Relaxed structures from a DFT study of an O vacancy near the interface of Al2O3 on GaN(0001)

They can include metastable forms and reference structures, such as a clean host or a free molecule. Learned potentials proposed many of the starting structures, and made any amorphous part.

A periodic cell (Al52Ga75H4N75O78, charge +2), relaxed in r2SCAN:
284
Lattice="11.4785 0 0 -0.4415 11.47 0 -0.3313 -0.3754 23.6772" pbc="T T T"
N 3.447 0.906 0.009
N 7.892 5.521 0.038
N 8.747 2.462 0.124
N 2.538 4.01 0.085
N 6.982 8.554 0.121
N 3.885 9.363 0.139
N 6.55 0.175 0.216
N 0.348 1.7 0.221
N 10.969 4.771 0.178
N 4.768 6.277 0.182
N 0.833 10.14 0.164
N 1.693 7.071 0.276
N 10.079 7.858 0.293
N 9.188 10.895 0.282
Ga 5.189 1.503 0.692
Ga 2.17 2.207 0.738
Ga 7.373 3.756 0.695
Ga 10.478 3.002 0.817
Ga 4.326 4.477 0.764
Ga 1.246 5.246 0.835
Ga 9.602 6.026 0.825
Ga 6.572 6.763 0.786
Ga 3.493 7.581 0.832
Ga 5.666 9.824 0.791
Ga 2.6 10.653 0.813
Ga 8.308 0.725 0.853
Ga 0.367 8.372 0.883
Ga 8.698 9.093 0.887
Ga 10.969 11.371 0.874
N 5.196 1.454 2.668
N 2.118 2.209 2.696
N 7.404 3.742 2.678
N 4.313 4.496 2.717
N 6.539 6.795 2.733
N 5.65 9.857 2.732
N 2.563 10.633 2.748
N 8.292 0.695 2.775
N 10.503 2.975 2.751
N 1.237 5.269 2.763
N 9.62 6.029 2.762
N 3.444 7.572 2.761
N 0.362 8.34 2.799
N 8.728 9.099 2.804
N 10.956 11.388 2.788
Ga 5.648 3.226 3.345
Ga 6.511 0.184 3.365
Ga 3.446 0.952 3.37
Ga 0.36 1.711 3.397
Ga 8.724 2.486 3.385
Ga 2.558 3.983 3.383
Ga 10.946 4.758 3.403
Ga 7.847 5.509 3.374
Ga 4.768 6.279 3.366
Ga 1.683 7.05 3.414
Ga 10.061 7.816 3.41
Ga 6.958 8.58 3.405
Ga 3.886 9.358 3.394
Ga 0.808 10.122 3.429
Ga 9.175 10.89 3.42
N 6.512 0.181 5.313
N 3.424 0.941 5.321
N 0.346 1.698 5.342
N 8.731 2.47 5.335
N 5.639 3.226 5.299
N 2.539 3.985 5.334
N 10.938 4.753 5.349
N 7.843 5.519 5.319
N 4.754 6.29 5.315
N 6.959 8.594 5.344
N 3.868 9.355 5.335
N 1.662 7.043 5.352
N 10.057 7.813 5.352
N 0.784 10.108 5.362
N 9.175 10.885 5.358
Ga 4.313 4.5 5.937
Ga 6.522 6.801 5.949
Ga 11.385 -0.085 5.998
Ga 8.276 0.683 5.971
Ga 5.188 1.449 5.957
Ga 2.104 2.204 5.991
Ga 10.499 2.966 5.984
Ga 7.398 3.739 5.959
Ga 1.22 5.262 5.994
Ga 9.604 6.026 5.97
Ga 3.428 7.567 5.962
Ga 0.343 8.321 5.994
Ga 8.735 9.095 5.979
Ga 5.631 9.875 5.971
Ga 2.545 10.629 5.983
N -0.089 -0.102 7.948
N 8.272 0.671 7.924
N 5.168 1.448 7.903
N 10.5 2.951 7.942
N 7.392 3.735 7.908
N 4.302 4.508 7.883
N 9.591 6.018 7.918
N 6.521 6.819 7.892
N 3.409 7.57 7.908
N 0.339 8.307 7.945
N 8.745 9.094 7.926
N 5.617 9.888 7.918
N 2.522 10.622 7.928
N 2.088 2.197 7.952
N 1.203 5.257 7.962
Ga 8.719 2.452 8.539
Ga 5.616 3.227 8.516
Ga 2.555 3.983 8.542
Ga 7.817 5.528 8.537
Ga 4.751 6.301 8.486
Ga 6.958 8.619 8.514
Ga 3.851 9.357 8.544
Ga 6.496 0.205 8.576
Ga 3.419 0.919 8.574
Ga 0.328 1.664 8.608
Ga 10.893 4.746 8.568
Ga 1.663 7.047 8.582
Ga 10.05 7.793 8.562
Ga 0.777 10.079 8.607
Ga 9.177 10.885 8.571
N 4.75 6.321 10.41
N 6.96 8.67 10.449
N 6.46 0.259 10.539
N 3.392 0.9 10.533
N 8.716 2.455 10.481
N 5.6 3.24 10.457
N 2.573 3.977 10.511
N 7.773 5.53 10.496
N 10.045 7.763 10.512
N 3.834 9.362 10.486
N 9.193 10.898 10.519
N 0.315 1.627 10.603
N 10.854 4.74 10.55
N 1.673 7.009 10.577
N 0.779 10.011 10.573
Ga 7.37 3.72 11.037
Ga 1.192 5.202 11.031
Ga 6.477 6.87 11.048
Ga 8.75 9.118 11.048
Ga 2.103 2.188 11.113
Ga 10.454 2.923 11.117
Ga 4.351 4.562 11.058
Ga 3.462 7.58 11.094
Ga 5.603 9.925 11.075
Ga 8.262 0.674 11.184
Ga 5.102 1.52 11.194
Ga 9.504 6.028 11.185
Ga 0.314 8.226 11.23
Ga 2.517 10.589 11.201
Ga -0.531 11.265 11.277
H 8.325 0.65 12.723
O 6.501 7.392 12.822
O 7.307 3.352 12.871
O 4.774 4.799 12.9
O 1.018 4.96 12.888
O 3.825 7.504 12.911
O 9.026 8.995 12.887
O 5.276 10.017 12.89
O 4.657 1.999 13.013
O 1.876 2.341 12.957
O 8.949 6.167 13.024
O 10.419 2.956 13.088
O 0.167 7.816 13.134
O -0.276 10.691 13.087
O 2.524 10.789 13.088
Al 8.06 7.723 13.591
Al 0.61 3.396 13.702
Al 5.614 3.355 13.738
Al 5.226 8.404 13.791
Al 8.743 2.883 13.864
Al 4.005 6.053 13.919
Al 0.804 6.36 13.94
Al 10.536 9.199 14
Al 4.111 10.918 13.985
Al 3.041 2.312 14.327
Al 1.123 11.044 14.295
Al 9.305 5.74 14.697
O 8.683 1.352 14.787
O 2.395 6.187 14.771
O 6.907 8.635 14.831
O 5.58 0.474 15.008
O 4.15 3.627 14.98
O -0.383 5.467 14.981
O 9.533 7.618 15.003
O 4.223 9.429 14.996
O 8.961 4.073 15.123
O 5.048 6.829 15.093
O 0.485 0.73 15.173
O 3.144 0.683 15.168
O 6.658 2.995 15.218
O 0.656 9.508 15.215
O 9.404 10.251 15.19
Al 10.203 0.499 15.33
O 1.454 3.09 15.255
Al 7.039 1.206 15.595
O 7.588 5.997 15.71
Al 7.876 9.71 15.875
Al 6.453 7.339 16.123
Al 7.45 4.254 16.237
Al 4.524 0.85 16.496
Al 2.487 6.518 16.501
Al 0.717 2.046 16.563
O 7.231 11.135 16.559
Al 4.348 3.965 16.704
Al 4.075 9.197 16.686
O 10.423 1.517 16.764
Al -0.216 5.314 16.753
Al 9.447 7.704 16.771
Al 0.878 8.792 16.828
O 0.769 6.763 16.915
O 2.639 8.229 16.9
O 7.881 8.368 17.077
O 6.155 1.479 17.223
O 3.823 2.371 17.264
O 5.943 4.53 17.356
O 3.229 5.212 17.419
O 9.726 6.092 17.421
O 5.314 8.081 17.375
O 10.602 8.871 17.358
O 0.101 3.735 17.472
O 3.991 10.777 17.502
O 8.536 3.745 17.672
Al 9.541 2.363 17.954
Al 7.115 0.367 18.081
O 1.515 1.47 18.119
O 1.355 9.771 18.489
O 8.521 1.125 18.726
Al 9.036 5.066 18.731
Al 3.311 2.325 18.949
Al 10.44 9.494 18.992
Al 5.065 7.71 19.092
Al 1.596 0.022 19.177
Al 5.911 4.65 19.186
Al 0.353 3.459 19.325
O 5.946 10.777 19.279
O -0.576 11.156 19.326
O 10.527 2.271 19.439
O 2.164 3.676 19.366
Al 3.049 5.257 19.396
O 4.707 6.024 19.403
O 8.791 10.084 19.365
Al 4.123 10.665 19.403
O 10.692 5.011 19.489
O 1.809 6.584 19.537
O 3.704 8.83 19.468
O 3.387 0.594 19.564
Al 1.882 8.423 19.592
Al 9.88 0.555 19.718
O 4.795 3.318 19.657
O 7.576 5.171 19.701
O -0.177 8.134 19.748
Al 7.199 9.675 19.845
O 6.527 8.099 19.933
Al 0.091 6.453 20.032
O 1.584 -0.177 21.194
O 6.751 2.109 21.31
O 0.556 3.636 21.288
O 3.11 5.104 21.318
O 3.95 10.629 21.329
O 9.355 0.653 21.425
O 1.869 8.716 21.393
O 5.852 4.802 21.528
O 3.444 2.287 21.551
Al 5.264 2.966 21.578
O 8.99 3.856 21.588
O 7.353 9.737 21.613
Al 3.186 0.491 21.743
Al 7.645 5.148 21.708
O 10.881 6.262 21.663
O 8.132 6.944 21.668
O 4.819 7.654 21.708
O 10.21 9.315 21.748
Al 8.346 2.14 21.931
Al 2.26 3.633 21.88
Al 6.675 8.074 21.875
Al 10.633 4.457 22.007
Al 4.513 5.904 22.013
Al 3.593 8.986 21.952
Al 0.523 9.797 21.986
Al 8.851 10.482 22.146
Al 9.741 7.552 22.151
H 6.252 -0.213 22.872
H -0.01 1.298 22.878
H 1.338 6.714 22.935
N 5.284 2.885 23.644

A periodic cell (Al52Ga75H4N75O78, charge +2), relaxed in r2SCAN:
284
Lattice="11.4785 0 0 -0.4415 11.47 0 -0.3313 -0.3754 23.6772" pbc="T T T"
N 3.425 0.899 0.017
N 5.584 3.238 0.004
N 7.884 5.453 0.005
N 2.517 4.001 0.058
N 10.957 4.743 0.114
N 6.972 8.518 0.072
N 3.869 9.358 0.117
N 0.802 10.13 0.14
N 6.538 0.152 0.213
N 0.337 1.685 0.216
N 8.747 2.422 0.193
N 4.733 6.275 0.186
N 1.671 7.06 0.231
N 10.069 7.805 0.175
N 9.178 10.867 0.236
Ga 5.172 1.475 0.707
Ga 2.152 2.204 0.735
Ga 7.351 3.716 0.716
Ga 6.561 6.728 0.748
Ga 10.483 2.984 0.827
Ga 4.297 4.471 0.765
Ga 1.227 5.236 0.803
Ga 9.59 5.992 0.774
Ga 3.466 7.582 0.822
Ga 0.332 8.352 0.827
Ga 8.698 9.054 0.821
Ga 5.658 9.793 0.769
Ga 2.574 10.637 0.798
Ga 8.301 0.67 0.868
Ga 10.946 11.357 0.86
N 5.187 1.433 2.674
N 2.107 2.199 2.69
N 7.392 3.719 2.686
N 4.298 4.483 2.715
N 1.221 5.258 2.734
N 9.611 6.01 2.718
N 6.533 6.772 2.701
N 3.428 7.562 2.747
N 5.643 9.834 2.712
N 2.549 10.618 2.733
N 8.285 0.665 2.781
N 10.499 2.965 2.752
N 0.342 8.322 2.75
N 8.725 9.072 2.75
N 10.942 11.373 2.774
Ga 5.633 3.21 3.347
Ga 4.76 6.269 3.349
Ga 6.501 0.159 3.365
Ga 3.432 0.936 3.364
Ga 0.351 1.694 3.393
Ga 8.717 2.464 3.383
Ga 2.542 3.976 3.376
Ga 10.936 4.75 3.392
Ga 7.841 5.493 3.359
Ga 1.665 7.04 3.392
Ga 10.049 7.793 3.383
Ga 6.957 8.556 3.377
Ga 3.877 9.346 3.381
Ga 0.792 10.101 3.406
Ga 9.168 10.856 3.409
N 6.508 0.167 5.309
N 3.417 0.93 5.312
N 0.339 1.684 5.335
N 8.726 2.457 5.331
N 5.634 3.216 5.298
N 2.531 3.978 5.325
N 10.932 4.744 5.336
N 7.841 5.507 5.305
N 4.752 6.282 5.299
N 1.655 7.035 5.332
N 10.05 7.797 5.327
N 6.958 8.578 5.321
N 3.865 9.346 5.321
N 0.776 10.092 5.341
N 9.17 10.863 5.346
Ga 4.309 4.494 5.928
Ga 6.522 6.788 5.942
Ga 3.424 7.556 5.947
Ga 8.275 0.668 5.965
Ga 5.182 1.437 5.952
Ga 2.097 2.194 5.983
Ga 10.495 2.958 5.98
Ga 7.396 3.73 5.959
Ga 1.213 5.255 5.986
Ga 9.6 6.015 5.965
Ga 0.333 8.309 5.984
Ga 8.731 9.075 5.975
Ga 5.631 9.859 5.959
Ga 2.537 10.617 5.971
Ga 10.937 11.369 5.989
N -0.093 -0.112 7.939
N 8.277 0.664 7.918
N 5.167 1.443 7.898
N 2.086 2.191 7.94
N 10.502 2.949 7.936
N 7.397 3.734 7.913
N 4.305 4.504 7.872
N 9.593 6.009 7.912
N 6.527 6.808 7.887
N 3.414 7.565 7.894
N 0.332 8.299 7.935
N 8.745 9.078 7.923
N 5.621 9.88 7.905
N 2.518 10.616 7.915
N 1.202 5.254 7.952
Ga 8.725 2.447 8.54
Ga 5.618 3.224 8.513
Ga 2.558 3.978 8.528
Ga 4.756 6.295 8.484
Ga 6.956 8.608 8.515
Ga 3.852 9.355 8.529
Ga 6.499 0.199 8.565
Ga 3.416 0.915 8.566
Ga 0.326 1.656 8.601
Ga 10.893 4.743 8.576
Ga 7.829 5.527 8.557
Ga 1.666 7.046 8.568
Ga 10.049 7.774 8.576
Ga 0.774 10.071 8.6
Ga 9.175 10.87 8.568
N 4.763 6.318 10.41
N 6.951 8.664 10.449
N 6.47 0.264 10.526
N 3.391 0.905 10.525
N 8.731 2.458 10.484
N 5.608 3.243 10.457
N 2.584 3.975 10.487
N 7.798 5.538 10.526
N 10.045 7.737 10.527
N 3.84 9.375 10.468
N 9.187 10.88 10.517
N 0.315 1.617 10.591
N 10.869 4.739 10.557
N 1.688 7.02 10.556
N 0.778 10.009 10.567
Ga 7.38 3.723 11.03
Ga 1.214 5.211 11.008
Ga 2.096 2.195 11.108
Ga 10.477 2.924 11.126
Ga 4.352 4.562 11.059
Ga 6.487 6.87 11.073
Ga 3.475 7.593 11.072
Ga 8.742 9.096 11.056
Ga 5.606 9.934 11.068
Ga 8.271 0.673 11.176
Ga 5.106 1.518 11.179
Ga 0.317 8.22 11.223
Ga 2.517 10.593 11.189
Ga 9.526 6.006 11.281
Ga -0.537 11.258 11.267
H 8.342 0.675 12.718
O 1.86 2.388 12.939
O 7.316 3.379 12.87
O 4.76 4.799 12.915
O 1.109 5.009 12.855
O 6.549 7.37 12.855
O 3.886 7.558 12.878
O 9.014 8.93 12.877
O 5.294 10.06 12.883
O 4.672 1.981 13.007
O 10.445 2.994 13.095
O 0.181 7.825 13.118
O -0.312 10.693 13.085
O 2.521 10.797 13.077
O 9.034 6.047 13.168
Al 8.119 7.625 13.65
Al 5.614 3.357 13.744
Al 8.752 2.901 13.822
Al 0.635 3.517 13.753
Al 5.276 8.452 13.793
Al 4.032 6.116 13.885
Al 0.835 6.38 13.934
Al 10.502 9.165 13.995
Al 4.121 10.965 13.987
Al 3.043 2.283 14.283
Al 1.105 11.003 14.263
O 2.44 6.262 14.736
O 8.694 1.384 14.784
O 6.902 8.659 14.858
O 5.624 0.492 15.03
O 4.165 3.554 14.989
O -0.196 5.37 14.988
Al 9.47 5.742 14.957
O 9.562 7.671 14.98
O 4.247 9.47 14.986
O 5.026 6.867 15.106
O 0.481 0.657 15.224
O 3.178 0.669 15.151
O 1.536 2.999 15.244
O 6.707 3.038 15.202
O 9.138 3.95 15.232
O 0.629 9.503 15.191
O 9.346 10.234 15.173
Al 10.178 0.445 15.329
Al 7.058 1.251 15.643
O 7.504 5.941 15.641
Al 7.84 9.741 15.942
Al 6.45 7.344 16.121
Al 7.258 4.308 16.329
Al 2.511 6.66 16.444
Al 4.524 0.89 16.498
Al 0.727 1.958 16.51
O 7.752 -0.244 16.683
Al 9.755 3.084 16.69
Al 4.169 3.974 16.692
Al 4.102 9.263 16.677
O 10.326 1.449 16.781
O 0.791 6.932 16.846
Al 9.464 7.707 16.763
Al 0.851 8.845 16.822
O 9.717 6.003 16.922
O 2.645 8.354 16.91
Al -0.117 5.427 16.995
O -0.071 3.618 17.095
O 7.877 8.337 17.076
O 6.12 1.532 17.235
O 3.733 2.366 17.32
O 5.771 4.529 17.36
O 3.115 5.285 17.374
O 5.299 8.102 17.374
O 10.565 8.931 17.363
O 3.988 10.831 17.497
O 8.346 3.554 17.571
Al 7.103 0.499 18.179
O 1.249 1.659 18.261
O 1.308 9.908 18.489
O -0.059 5.141 18.875
Al 10.377 9.593 18.983
Al 3.433 2.374 19.068
Al 0.433 3.362 19.097
Al 5.018 7.721 19.085
Al 1.511 0.122 19.234
O 8.199 1.43 19.154
Al 5.82 4.591 19.175
O 8.698 10.215 19.235
O -0.231 -0.189 19.335
Al 8.563 3.231 19.314
O 2.255 3.708 19.315
O 5.901 10.819 19.286
O 10.293 2.588 19.397
Al 2.966 5.36 19.367
O 4.682 6.005 19.384
Al 4.089 10.715 19.384
O 3.311 0.626 19.523
O 1.911 6.777 19.538
O 3.7 8.902 19.468
Al 9.808 0.789 19.609
Al 1.873 8.56 19.572
O 4.893 3.199 19.729
O -0.177 8.208 19.703
O 7.476 4.584 19.797
Al 7.16 9.697 19.794
Al 0.164 6.508 19.879
O 6.501 8.105 19.892
O 1.526 -0.134 21.2
O 0.554 3.564 21.201
O 3.03 5.146 21.303
O 3.911 10.681 21.323
O 9.412 0.658 21.415
O 10.757 6.124 21.395
O 1.851 8.787 21.383
O 6.751 2.1 21.458
O 3.417 2.292 21.535
O 9.012 3.689 21.496
O 5.752 4.8 21.605
O 8.056 6.83 21.581
O 7.374 9.698 21.562
Al 5.257 2.958 21.654
Al 7.571 5.024 21.677
O 4.781 7.658 21.671
O 10.18 9.272 21.681
Al 3.139 0.503 21.772
Al 2.225 3.641 21.843
Al 6.657 8.036 21.816
Al 10.647 4.359 21.939
Al 3.577 9.017 21.925
Al 8.35 2.016 22.038
Al 4.438 5.92 22.02
Al 9.69 7.457 22.015
Al 0.477 9.805 21.964
Al 8.862 10.469 22.087
H 6.238 -0.219 22.869
H -0.023 1.287 22.872
H 1.352 6.697 22.889

A periodic cell (Al52Ga75H4N75O78, charge +1, net moment 1 μB), relaxed in r2SCAN:
284
Lattice="11.4785 0 0 -0.4415 11.47 0 -0.3313 -0.3754 23.6772" pbc="T T T"
N 3.466 0.901 0.047
N 5.633 3.25 0.015
N 7.903 5.509 0.014
N 8.785 2.458 0.131
N 2.562 4 0.061
N 10.993 4.771 0.11
N 6.989 8.543 0.079
N 3.895 9.363 0.113
N 6.566 0.173 0.211
N 0.371 1.701 0.215
N 4.774 6.282 0.186
N 1.706 7.07 0.227
N 10.116 7.823 0.164
N 0.831 10.15 0.15
N 9.204 10.883 0.227
Ga 5.213 1.492 0.724
Ga 2.185 2.211 0.745
Ga 7.404 3.748 0.698
Ga 8.333 0.714 0.834
Ga 10.507 3.006 0.804
Ga 4.338 4.478 0.77
Ga 1.265 5.243 0.792
Ga 9.62 6.016 0.771
Ga 6.589 6.754 0.764
Ga 3.5 7.586 0.82
Ga 0.371 8.367 0.829
Ga 8.73 9.07 0.813
Ga 5.682 9.821 0.767
Ga 2.604 10.641 0.813
Ga 10.969 11.376 0.858
N 5.216 1.45 2.688
N 2.136 2.211 2.699
N 10.527 2.982 2.739
N 7.424 3.739 2.68
N 4.329 4.498 2.72
N 1.254 5.272 2.729
N 9.641 6.03 2.719
N 6.557 6.794 2.716
N 3.458 7.577 2.748
N 8.752 9.091 2.747
N 5.667 9.855 2.715
N 2.578 10.63 2.746
N 8.312 0.688 2.76
N 0.374 8.339 2.755
N 10.968 11.39 2.774
Ga 5.666 3.228 3.348
Ga 6.534 0.178 3.365
Ga 3.46 0.95 3.373
Ga 0.376 1.712 3.39
Ga 8.746 2.481 3.373
Ga 2.571 3.989 3.376
Ga 10.966 4.765 3.384
Ga 7.871 5.511 3.356
Ga 4.786 6.284 3.356
Ga 1.695 7.053 3.39
Ga 10.078 7.813 3.382
Ga 6.983 8.58 3.377
Ga 3.906 9.359 3.389
Ga 0.818 10.119 3.412
Ga 9.192 10.88 3.4
N 6.533 0.181 5.317
N 3.439 0.943 5.325
N 0.363 1.7 5.338
N 8.751 2.469 5.326
N 5.656 3.228 5.305
N 2.556 3.991 5.329
N 10.96 4.758 5.335
N 7.866 5.522 5.308
N 4.773 6.297 5.309
N 1.683 7.05 5.334
N 10.077 7.817 5.331
N 6.982 8.599 5.325
N 3.89 9.36 5.335
N 9.194 10.885 5.346
N 0.801 10.113 5.352
Ga 7.419 3.739 5.949
Ga 4.33 4.508 5.934
Ga 6.544 6.807 5.935
Ga -0.077 -0.08 5.997
Ga 8.297 0.684 5.971
Ga 5.205 1.448 5.96
Ga 2.119 2.211 5.99
Ga 10.516 2.971 5.973
Ga 1.242 5.271 5.986
Ga 9.627 6.031 5.958
Ga 3.448 7.572 5.959
Ga 0.364 8.326 5.981
Ga 8.755 9.098 5.967
Ga 5.654 9.875 5.974
Ga 2.563 10.632 5.984
N 8.289 0.677 7.933
N 5.177 1.448 7.913
N 10.514 2.961 7.933
N 7.411 3.734 7.903
N 4.318 4.52 7.884
N 9.618 6.027 7.913
N 6.543 6.828 7.883
N 3.433 7.581 7.913
N 0.367 8.318 7.936
N 8.766 9.104 7.919
N 5.641 9.89 7.931
N 2.544 10.629 7.936
N -0.073 -0.088 7.96
N 2.099 2.21 7.953
N 1.23 5.273 7.958
Ga 8.742 2.459 8.547
Ga 5.628 3.232 8.507
Ga 2.573 3.991 8.55
Ga 7.838 5.529 8.513
Ga 4.776 6.311 8.49
Ga 10.08 7.809 8.543
Ga 6.987 8.62 8.517
Ga 6.512 0.212 8.588
Ga 3.42 0.932 8.587
Ga 0.34 1.688 8.62
Ga 10.927 4.748 8.556
Ga 1.689 7.06 8.588
Ga 3.871 9.365 8.56
Ga 0.799 10.089 8.607
Ga 9.192 10.891 8.578
N 5.601 3.245 10.445
N 4.791 6.334 10.421
N 8.737 2.462 10.5
N 2.591 3.989 10.523
N 10.902 4.743 10.536
N 7.806 5.522 10.471
N 10.087 7.786 10.496
N 7.001 8.665 10.464
N 3.859 9.376 10.517
N 9.206 10.902 10.537
N 6.471 0.266 10.566
N 3.368 0.923 10.553
N 0.311 1.673 10.626
N 1.711 7.034 10.601
N 0.799 10.028 10.583
Ga 7.371 3.719 11.017
Ga 1.226 5.224 11.047
Ga 4.364 4.575 11.057
Ga 9.557 6.029 11.091
Ga 6.531 6.861 11.052
Ga 3.508 7.586 11.13
Ga 8.79 9.117 11.07
Ga 5.641 9.919 11.074
Ga -0.065 -0.156 11.242
Ga 8.278 0.686 11.209
Ga 5.087 1.531 11.195
Ga 2.09 2.226 11.181
Ga 10.453 2.967 11.181
Ga 0.345 8.242 11.239
Ga 2.531 10.61 11.225
H 8.356 0.65 12.756
O 7.22 3.323 12.836
O 6.65 7.32 12.847
O 4.759 4.796 12.91
O 1.082 5.05 12.904
O 9.136 6.189 12.917
O 3.937 7.471 12.946
O 9.131 8.972 12.93
O 5.395 9.921 12.912
O 4.565 2.019 12.984
O 1.75 2.426 13.021
O -0.199 10.817 13.057
O 2.579 10.802 13.134
O 10.311 3.175 13.193
O 0.201 7.883 13.233
Al 8.193 7.67 13.632
Al 5.525 3.331 13.698
Al 5.371 8.301 13.821
Al 8.599 2.984 13.922
Al 0.535 3.582 13.867
Al 10.645 9.384 13.935
Al 4.187 10.747 13.947
Al 4.059 6.031 13.983
Al 0.886 6.416 13.996
Al 1.136 11.222 14.335
Al 2.916 2.359 14.374
Al 9.608 5.624 14.478
O 2.464 6.253 14.829
O 8.638 1.471 14.883
O 6.963 8.566 14.89
O 5.452 0.437 14.986
O 4.056 3.634 14.989
O 8.549 4.391 15.027
O -0.233 5.284 14.981
O 4.29 9.312 15.013
O 0.31 0.853 15.135
O 5.24 6.714 15.098
O 9.319 7.273 15.133
O 9.38 10.225 15.142
O 6.542 2.939 15.159
O 0.637 9.676 15.227
O 2.952 0.755 15.25
Al 10.073 0.482 15.434
O 1.459 3.113 15.366
Al 6.93 1.18 15.584
Al 7.873 9.719 15.902
Al 7.14 4.19 16.277
Al 6.433 7.385 16.31
Al 4.401 0.833 16.498
O 7.202 11.165 16.528
Al 0.513 2.027 16.558
Al 2.334 6.556 16.557
Al 4.041 3.905 16.726
Al 4.011 9.184 16.703
O 7.335 5.957 16.819
O 0.61 6.8 16.816
Al 0.818 8.93 16.829
Al 9.432 7.672 16.852
O 2.535 8.27 16.909
O 10.311 1.133 17.031
O 10.94 3.481 17.007
Al -0.252 5.224 17.091
O 7.893 8.45 17.145
O 6.041 1.434 17.187
O 10.549 8.944 17.321
O 3.677 2.301 17.358
O 5.629 4.29 17.388
O 2.993 5.197 17.449
O 5.213 8.082 17.438
O 3.906 10.763 17.476
O 8.308 3.709 17.572
O 9.768 6.192 17.786
Al 9.565 2.508 17.882
Al 7.102 0.436 18.081
Al 8.288 5.352 18.208
O 1.225 1.683 18.286
O 1.307 9.901 18.464
O 8.415 1.284 18.764
O 0.191 4.915 18.882
Al 10.393 9.55 18.987
Al 3.564 2.317 19.13
Al 1.523 0.125 19.234
Al 5.776 4.568 19.177
Al 4.977 7.684 19.169
O 5.906 10.796 19.231
O 8.732 10.141 19.281
O -0.18 -0.286 19.436
Al 0.566 3.184 19.369
Al 2.916 5.318 19.415
O 4.619 5.963 19.382
Al 4.092 10.68 19.381
O 3.333 0.587 19.511
O 10.45 2.397 19.457
O 2.375 3.591 19.514
O 1.891 6.76 19.508
O 3.661 8.881 19.48
Al 9.826 0.664 19.638
Al 1.823 8.539 19.586
O 7.389 5.162 19.671
O -0.16 8.16 19.65
O 5.005 3.123 19.78
Al 0.132 6.432 19.751
Al 7.162 9.688 19.788
O 6.494 8.102 19.893
O 1.578 -0.102 21.23
O 0.567 3.519 21.272
O 3.035 5.167 21.345
O 10.748 6.109 21.3
O 3.94 10.659 21.322
O 9.37 0.655 21.389
O 1.836 8.795 21.386
O 6.753 1.973 21.451
O 8.957 3.833 21.548
O 3.492 2.258 21.573
O 5.808 4.767 21.586
O 8.1 6.917 21.607
O 4.789 7.643 21.643
O 7.357 9.726 21.558
Al 5.327 2.909 21.682
Al 7.616 5.124 21.662
O 10.211 9.289 21.671
Al 3.191 0.487 21.816
Al 2.285 3.616 21.845
Al 6.674 8.067 21.833
Al 8.375 2.109 21.932
Al 10.623 4.374 21.933
Al 3.574 9.002 21.921
Al 4.484 5.896 22.023
Al 9.753 7.482 22.001
Al 0.493 9.848 21.979
Al 8.86 10.478 22.08
H 6.262 -0.18 22.866
H 0.02 1.304 22.87
H 1.39 6.709 22.884
